Relaxed crystal structures

NaZr3Te6 (P-3m1), relaxed in rev-vdW-DF2:
{"group": "P-3m1", "cell": {"a": 3.98, "c": 21.2}, "sites": [["Na", "1a", 0, 0, 0], ["Zr", "1b", 0, 0, 0.5], ["Zr", "2c", 0, 0, 0.1887], ["Te", "2d", "1/3", "2/3", 0.102], ["Te", "2d", "1/3", "2/3", 0.4157], ["Te", "2d", "1/3", "2/3", 0.7284]]}

NaHf3Te6 (P-3m1), relaxed in rev-vdW-DF2:
{"group": "P-3m1", "cell": {"a": 3.975, "c": 21.163}, "sites": [["Na", "1a", 0, 0, 0], ["Hf", "1b", 0, 0, 0.5], ["Hf", "2c", 0, 0, 0.1879], ["Te", "2d", "1/3", "2/3", 0.1024], ["Te", "2d", "1/3", "2/3", 0.4169], ["Te", "2d", "1/3", "2/3", 0.7307]]}

ZrNb2Te6 (C2/m), relaxed in rev-vdW-DF2:
{"group": "C2/m", "cell": {"a": 14.839, "b": 3.674, "c": 9.463, "beta": 108.74}, "sites": [["Zr", "2a", 0, 0, 0], ["Nb", "4i", 0.3578, 0, 0.7046], ["Te", "4i", 0.0063, 0, 0.314], ["Te", "4i", 0.2981, 0, 0.3797], ["Te", "4i", 0.3462, 0, 0.9846]]}

ZrNb2Te6 (P-31m), relaxed in rev-vdW-DF2:
{"group": "P-31m", "cell": {"a": 6.496, "c": 6.72}, "sites": [["Zr", "1a", 0, 0, 0], ["Nb", "2c", "1/3", "2/3", 0], ["Te", "6k", 0.3394, 0, 0.2728]]}
